Relaxed structures: Pm-3m ThRh3(100) on Im-3m W(110)

5 cells of ThRh3(100) on 12 of W(110), with [02-1] along [1-10]; the film is strained by +3.5% and −2.4% in the plane and −0.4% along its normal. The learned potential PET-MAD placed the film on the substrate, for up to three pairs of terminations. DFT then relaxed up to 6 Å on each side of the interface, with the rest of the substrate held and the rest of the film rigid, and the same atoms of each slab alone.

The interface (45 Rh, 15 Th and 72 W atoms), relaxed in r2SCAN+rVV10:
132
Lattice="-7.295 5.1584 0 -5.4713 -7.7376 0 0 0 38.4" pbc="T T F"
W -7.294 -6.445 7.479
W -4.559 -6.445 7.479
W -10.942 -3.866 7.479
W -8.206 -3.866 7.479
W -5.47 -3.866 7.479
W -2.735 -3.866 7.479
W -9.118 -1.287 7.479
W -6.382 -1.287 7.479
W -3.647 -1.287 7.479
W -0.911 -1.287 7.479
W -7.294 1.292 7.479
W -4.559 1.292 7.479
W -5.47 -7.736 9.63
W -9.118 -5.157 9.63
W -6.382 -5.157 9.63
W -3.646 -5.157 9.63
W -10.03 -2.578 9.63
W -7.294 -2.578 9.63
W -4.558 -2.578 9.63
W -1.823 -2.578 9.63
W -8.206 0.001 9.63
W -5.47 0.001 9.63
W -2.734 0.001 9.63
W -6.382 2.58 9.63
W -4.559 -6.448 11.859
W -8.207 -3.869 11.859
W -5.471 -3.869 11.859
W -2.736 -3.869 11.859
W -9.119 -1.29 11.859
W -6.383 -1.29 11.859
W -3.648 -1.29 11.859
W -0.912 -1.29 11.859
W -7.295 1.29 11.859
W -4.559 1.29 11.859
W -1.824 1.29 11.859
W -5.471 3.869 11.859
W -6.384 -5.158 14.094
W -3.649 -5.161 14.087
W -10.034 -2.586 14.089
W -7.293 -2.581 14.085
W -4.557 -2.585 14.09
W -1.826 -2.574 14.097
W -8.207 0.006 14.082
W -5.47 -0.005 14.093
W -2.734 -0.003 14.1
W -0.005 -0.001 14.093
W -6.384 2.582 14.092
W -3.647 2.573 14.089
W -4.569 -6.446 16.325
W -8.193 -3.867 16.321
W -5.47 -3.884 16.328
W -2.74 -3.868 16.318
W -9.111 -1.289 16.289
W -6.381 -1.294 16.305
W -3.666 -1.309 16.338
W -7.287 1.305 16.327
W -4.577 1.277 16.331
W -1.823 1.287 16.335
W -8.198 3.875 16.35
W -5.481 3.867 16.319
W -10.008 -2.586 18.481
W -10.926 -0.039 18.543
W -8.209 0.023 18.466
W -2.752 -0.012 18.508
W -3.656 2.564 18.487
W -5.457 -7.683 18.61
W -6.406 -5.122 18.63
W -4.6 -2.654 18.586
W -7.25 -2.556 18.555
W -1.841 -2.568 18.552
W -5.531 -0.061 18.603
W -6.362 2.614 18.648
Rh -8.224 -3.946 20.469
Rh -8.854 -1.357 20.532
Rh -4.573 1.401 20.508
Rh -2.749 -3.851 20.618
Rh -3.807 -1.206 20.559
Rh -1.858 0.921 20.645
Rh -7.269 1.005 20.551
Rh -7.962 3.611 20.61
Rh -4.899 -5.627 20.689
Rh -10.942 -3.141 20.708
Th -6.336 -1.275 22.385
Rh -4.649 -3.488 22.666
Rh -5.492 -7.614 22.764
Th -7.053 -5.201 22.846
Th -5.711 2.837 22.798
Rh -8.795 -2.985 22.879
Th -2.342 -1.729 22.921
Th -10.403 -0.709 22.893
Rh -3.938 0.557 22.905
Rh -8.064 1.07 22.976
Rh -6.016 0.791 24.74
Rh -5.11 -5.567 24.841
Rh -9.126 -5.076 24.82
Rh -6.693 -3.194 24.753
Rh -10.793 -2.787 24.833
Rh -4.448 -1.479 24.759
Rh -8.329 -0.969 24.784
Rh -1.963 0.389 24.835
Rh -7.639 3.186 24.842
Rh -2.785 -3.795 24.867
Rh -5.473 -7.65 26.838
Rh -4.744 -3.523 26.838
Rh -8.756 -3.007 26.838
Rh -4.014 0.604 26.838
Rh -8.026 1.119 26.838
Th -7.117 -5.33 26.851
Th -2.376 -1.72 26.851
Th -6.388 -1.204 26.851
Th -10.4 -0.688 26.851
Th -5.658 2.923 26.851
Rh -5.112 -5.594 28.903
Rh -9.124 -5.078 28.903
Rh -2.735 -3.782 28.898
Rh -6.748 -3.266 28.898
Rh -10.76 -2.75 28.898
Rh -4.382 -1.467 28.903
Rh -8.394 -0.951 28.903
Rh -2.006 0.345 28.898
Rh -6.018 0.861 28.898
Rh -7.665 3.175 28.903
Rh -5.471 -7.659 30.75
Rh -4.741 -3.532 30.75
Rh -8.754 -3.016 30.75
Rh -4.012 0.595 30.75
Rh -8.024 1.111 30.75
Th -7.116 -5.331 30.93
Th -2.374 -1.72 30.93
Th -6.386 -1.204 30.93
Th -10.399 -0.689 30.93
Th -5.657 2.922 30.93

The strained slab of Pm-3m ThRh3(100) alone (45 Rh and 15 Th atoms), relaxed in r2SCAN+rVV10:
60
Lattice="-7.295 5.1584 0 -5.4713 -7.7376 0 0 0 24" pbc="T T F"
Rh -5.218 -4.614 6.936
Rh -9.822 -2.511 6.949
Rh -2.95 0.07 6.948
Rh -7.552 2.173 6.935
Rh -7.316 -3.01 7.046
Rh -4.726 -2.053 7.002
Rh -8.045 -0.388 7.002
Rh -5.455 0.57 7.047
Rh -9.119 -5.089 7.154
Rh -2.737 -3.799 7.187
Th -7.028 -5.396 8.915
Th -2.334 -1.654 8.93
Th -10.433 -0.786 8.931
Th -5.741 2.957 8.914
Rh -5.472 -7.667 8.971
Th -6.384 -1.22 9.066
Rh -4.656 -3.526 9.251
Rh -8.756 -3.13 9.263
Rh -4.013 0.691 9.263
Rh -8.112 1.088 9.251
Rh -5.11 -5.621 11.052
Rh -9.12 -5.088 11.076
Rh -2.736 -3.798 11.077
Rh -6.718 -3.305 11.065
Rh -10.809 -2.782 11.053
Rh -4.351 -1.435 11.07
Rh -8.417 -1.002 11.069
Rh -1.959 0.344 11.053
Rh -6.05 0.867 11.065
Rh -7.658 3.184 11.051
Rh -5.47 -7.665 13.086
Th -7.115 -5.345 13.099
Rh -4.741 -3.538 13.086
Rh -8.753 -3.022 13.086
Th -2.373 -1.734 13.099
Th -6.385 -1.218 13.099
Th -10.397 -0.702 13.099
Rh -4.011 0.589 13.086
Rh -8.024 1.105 13.086
Th -5.656 2.908 13.099
Rh -2.733 -3.796 15.146
Rh -6.745 -3.28 15.146
Rh -10.757 -2.764 15.146
Rh -2.003 0.331 15.146
Rh -6.016 0.846 15.146
Rh -5.109 -5.609 15.152
Rh -9.121 -5.093 15.152
Rh -4.379 -1.482 15.152
Rh -8.392 -0.966 15.152
Rh -7.662 3.161 15.152
Rh -5.468 -7.673 16.999
Rh -4.739 -3.547 16.999
Rh -8.751 -3.031 16.999
Rh -4.009 0.58 16.999
Rh -8.021 1.096 16.999
Th -7.113 -5.346 17.178
Th -2.371 -1.735 17.178
Th -6.383 -1.219 17.178
Th -10.396 -0.703 17.178
Th -5.654 2.908 17.178
